Relaxed surfaces of NbAu3 (Pmmn)

Miller indices refer to the conventional cell with roughly a = 5.8 Å, b = 4.7 Å, c = 5.0 Å. A slab's termination, or an adsorbate's site, needn't be the most stable one. Unless it was free, the lattice is the bulk crystal's, which may come from another functional.

A (201) slab (24 Au and 8 Nb atoms), relaxed in RPBE:
32
Lattice="4.7879 0 0 0 11.5654 0 0 0 23.5551" pbc="T T F"
Au 1.197 3.195 7.446
Au 1.197 9.009 7.502
Au 1.197 6.198 7.59
Nb 1.197 0.319 7.858
Au 3.591 1.698 7.975
Au 3.591 10.419 8.002
Au 3.591 4.699 8.065
Nb 3.591 7.604 8.346
Nb 1.197 4.677 9.942
Au 1.197 1.806 10.135
Au 1.197 7.515 10.189
Au 1.197 10.416 10.186
Nb 3.591 0.33 10.716
Au 3.591 3.206 10.814
Au 3.591 5.983 10.801
Au 3.591 8.981 10.837
Au 1.197 0.046 12.718
Au 1.197 5.821 12.741
Au 1.197 3.044 12.754
Nb 1.197 8.698 12.839
Au 3.591 1.512 13.366
Au 3.591 7.222 13.42
Au 3.591 10.177 13.369
Nb 3.591 4.35 13.613
Nb 1.197 1.424 15.209
Au 1.197 4.329 15.49
Au 1.197 7.33 15.58
Au 1.197 10.174 15.553
Nb 3.591 8.708 15.697
Au 3.591 2.829 15.965
Au 3.591 0.018 16.053
Au 3.591 5.832 16.109

A (201) slab with OH added as an adsorbate (48 Au, 1 H, 16 Nb and 1 O atoms), relaxed in RPBE with the first 32 atoms held:
66
Lattice="9.5758 0 0 0 11.5654 0 0 0 23.5551" pbc="T T F"
Au 1.197 3.195 6.196
Au 5.985 3.195 6.196
Au 1.197 6.198 6.34
Au 5.985 6.198 6.34
Au 1.197 9.009 6.252
Au 5.985 9.009 6.252
Nb 1.197 0.319 6.608
Nb 5.985 0.319 6.608
Au 3.591 1.698 6.725
Au 8.379 1.698 6.725
Au 3.591 4.699 6.815
Au 8.379 4.699 6.815
Au 3.591 10.419 6.752
Au 8.379 10.419 6.752
Nb 3.591 7.604 7.096
Nb 8.379 7.604 7.096
Nb 1.197 4.677 8.692
Nb 5.985 4.677 8.692
Au 1.197 1.806 8.885
Au 5.985 1.806 8.885
Au 1.197 7.515 8.939
Au 5.985 7.515 8.939
Au 1.197 10.416 8.936
Au 5.985 10.416 8.936
Nb 3.591 0.33 9.466
Nb 8.379 0.33 9.466
Au 3.591 3.206 9.564
Au 8.379 3.206 9.564
Au 3.591 5.983 9.551
Au 8.379 5.983 9.551
Au 3.591 8.981 9.587
Au 8.379 8.981 9.587
Au 1.24 0.149 11.443
Au 6.052 0.109 11.463
Au 6.002 3.116 11.517
Au 1.159 3.162 11.516
Au 6.02 5.905 11.525
Au 1.236 5.927 11.552
Au 3.564 1.628 11.989
Au 3.69 10.336 12.034
Au 8.514 10.319 12.048
Au 8.411 1.593 12.115
Au 3.674 7.292 12.092
Au 8.449 7.283 12.086
Nb 3.585 4.445 12.273
Nb 8.352 4.449 12.324
Nb 1.333 8.815 12.263
Nb 6.122 8.806 12.251
Nb 5.602 1.467 13.948
Au 5.577 4.363 14.333
Nb 3.048 8.809 14.328
Nb 7.858 8.798 14.326
Au 0.775 4.331 14.434
Au 3.18 2.885 14.601
Au 5.514 10.286 14.623
Au 7.942 2.892 14.674
Au 0.724 7.348 14.656
Au 5.511 7.378 14.683
Au 0.722 10.32 14.685
Au 3.142 0.124 14.775
Au 3.149 5.868 14.776
Au 7.921 5.881 14.806
Au 7.903 0.102 14.906
Nb 0.758 1.526 15.272
O 0.746 1.675 17.125
H 0.054 1.667 17.804

A (201) slab (48 Au and 16 Nb atoms), relaxed in RPBE with the first 32 atoms held:
64
Lattice="9.5758 0 0 0 11.5654 0 0 0 23.5551" pbc="T T F"
Au 1.197 3.195 6.196
Au 5.985 3.195 6.196
Au 1.197 6.198 6.34
Au 5.985 6.198 6.34
Au 1.197 9.009 6.252
Au 5.985 9.009 6.252
Nb 1.197 0.319 6.608
Nb 5.985 0.319 6.608
Au 3.591 1.698 6.725
Au 8.379 1.698 6.725
Au 3.591 4.699 6.815
Au 8.379 4.699 6.815
Au 3.591 10.419 6.752
Au 8.379 10.419 6.752
Nb 3.591 7.604 7.096
Nb 8.379 7.604 7.096
Nb 1.197 4.677 8.692
Nb 5.985 4.677 8.692
Au 1.197 1.806 8.885
Au 5.985 1.806 8.885
Au 1.197 7.515 8.939
Au 5.985 7.515 8.939
Au 1.197 10.416 8.936
Au 5.985 10.416 8.936
Nb 3.591 0.33 9.466
Nb 8.379 0.33 9.466
Au 3.591 3.206 9.564
Au 8.379 3.206 9.564
Au 3.591 5.983 9.551
Au 8.379 5.983 9.551
Au 3.591 8.981 9.587
Au 8.379 8.981 9.587
Au 1.251 0.09 11.452
Au 6.039 0.09 11.453
Au 1.174 3.122 11.492
Au 5.963 3.121 11.492
Au 1.252 5.905 11.522
Au 6.04 5.905 11.524
Au 3.725 10.279 12.048
Au 8.513 10.279 12.049
Au 3.561 1.58 12.088
Au 8.349 1.581 12.089
Au 3.694 7.255 12.123
Au 8.483 7.256 12.123
Nb 3.577 4.422 12.339
Nb 8.364 4.423 12.341
Nb 1.365 8.774 12.353
Nb 6.151 8.772 12.354
Nb 0.953 1.485 13.953
Nb 5.741 1.485 13.951
Au 0.93 4.385 14.312
Au 5.719 4.386 14.311
Nb 3.187 8.801 14.377
Nb 7.973 8.8 14.377
Au 3.323 2.917 14.684
Au 8.111 2.917 14.687
Au 0.87 10.314 14.704
Au 5.657 10.316 14.705
Au 3.286 0.134 14.825
Au 8.074 0.133 14.822
Au 3.272 5.88 14.848
Au 0.844 7.37 14.785
Au 5.632 7.37 14.789
Au 8.061 5.88 14.85

A (201) slab with O2H added as an adsorbate (48 Au, 1 H, 16 Nb and 2 O atoms), relaxed in RPBE with the first 32 atoms held:
67
Lattice="9.5758 0 0 0 11.5654 0 0 0 23.5551" pbc="T T F"
Au 1.197 3.195 6.196
Au 5.985 3.195 6.196
Au 1.197 6.198 6.34
Au 5.985 6.198 6.34
Au 1.197 9.009 6.252
Au 5.985 9.009 6.252
Nb 1.197 0.319 6.608
Nb 5.985 0.319 6.608
Au 3.591 1.698 6.725
Au 8.379 1.698 6.725
Au 3.591 4.699 6.815
Au 8.379 4.699 6.815
Au 3.591 10.419 6.752
Au 8.379 10.419 6.752
Nb 3.591 7.604 7.096
Nb 8.379 7.604 7.096
Nb 1.197 4.677 8.692
Nb 5.985 4.677 8.692
Au 1.197 1.806 8.885
Au 5.985 1.806 8.885
Au 1.197 7.515 8.939
Au 5.985 7.515 8.939
Au 1.197 10.416 8.936
Au 5.985 10.416 8.936
Nb 3.591 0.33 9.466
Nb 8.379 0.33 9.466
Au 3.591 3.206 9.564
Au 8.379 3.206 9.564
Au 3.591 5.983 9.551
Au 8.379 5.983 9.551
Au 3.591 8.981 9.587
Au 8.379 8.981 9.587
Au 1.178 0.1 11.421
Au 6.01 0.065 11.459
Au 1.186 3.087 11.48
Au 5.997 3.072 11.487
Au 5.999 5.849 11.459
Au 1.163 5.862 11.534
Nb 1.192 8.713 11.529
Nb 5.983 8.714 11.595
Au 8.376 1.51 12.129
Au 3.603 1.55 12.101
Au 3.555 7.248 12.144
Au 3.592 10.222 12.072
Au 8.38 10.118 12.189
Au 8.386 7.313 12.265
Nb 3.579 4.378 12.358
Nb 8.38 4.396 12.353
Nb 1.254 1.509 13.918
Nb 5.971 1.454 13.948
Au 1.249 10.263 14.012
Au 5.987 7.342 14.116
Au 5.966 4.357 14.194
Au 6.021 10.189 14.158
Au 1.229 4.365 14.261
Au 1.099 7.444 14.415
Nb 3.598 8.742 14.407
Au 3.612 2.856 14.717
Au 8.384 2.85 14.685
Au 3.626 0.039 14.821
Au 8.445 0.049 14.806
Au 8.378 5.785 14.789
Au 3.574 5.902 14.859
Nb 9.175 9.144 16.037
O 7.61 8.362 16.862
O 0.613 9.52 17.352
H 7.569 8.259 17.828

A (201) slab with O2H added as an adsorbate (48 Au, 1 H, 16 Nb and 2 O atoms), relaxed in RPBE with the first 32 atoms held:
67
Lattice="9.5758 0 0 0 11.5654 0 0 0 23.5551" pbc="T T F"
Au 1.197 3.195 6.196
Au 5.985 3.195 6.196
Au 1.197 6.198 6.34
Au 5.985 6.198 6.34
Au 1.197 9.009 6.252
Au 5.985 9.009 6.252
Nb 1.197 0.319 6.608
Nb 5.985 0.319 6.608
Au 3.591 1.698 6.725
Au 8.379 1.698 6.725
Au 3.591 4.699 6.815
Au 8.379 4.699 6.815
Au 3.591 10.419 6.752
Au 8.379 10.419 6.752
Nb 3.591 7.604 7.096
Nb 8.379 7.604 7.096
Nb 1.197 4.677 8.692
Nb 5.985 4.677 8.692
Au 1.197 1.806 8.885
Au 5.985 1.806 8.885
Au 1.197 7.515 8.939
Au 5.985 7.515 8.939
Au 1.197 10.416 8.936
Au 5.985 10.416 8.936
Nb 3.591 0.33 9.466
Nb 8.379 0.33 9.466
Au 3.591 3.206 9.564
Au 8.379 3.206 9.564
Au 3.591 5.983 9.551
Au 8.379 5.983 9.551
Au 3.591 8.981 9.587
Au 8.379 8.981 9.587
Au 1.157 0.15 11.442
Au 5.911 0.119 11.463
Au 5.96 3.109 11.524
Au 1.235 3.165 11.513
Au 1.16 5.927 11.545
Au 5.948 5.898 11.519
Au 8.409 1.63 11.983
Au 3.462 10.316 12.046
Au 8.278 10.338 12.024
Au 3.524 7.281 12.085
Au 8.296 7.289 12.088
Au 3.539 1.591 12.159
Nb 1.06 8.814 12.237
Nb 5.854 8.804 12.237
Nb 3.615 4.441 12.336
Nb 8.381 4.444 12.267
Nb 6.386 1.479 13.951
Nb 4.138 8.792 14.324
Nb 8.942 8.806 14.315
Au 6.427 4.386 14.351
Au 1.651 4.361 14.459
Au 8.809 2.898 14.594
Au 1.694 7.353 14.634
Au 1.7 10.304 14.646
Au 6.481 10.279 14.608
Au 8.846 0.124 14.734
Au 4.082 2.913 14.695
Au 6.483 7.377 14.676
Au 4.072 5.887 14.819
Au 8.849 5.874 14.77
Au 4.103 0.098 14.898
Nb 1.674 1.527 15.119
O 1.75 1.614 16.958
H 3.512 1.123 17.51
O 2.75 1.473 18.03
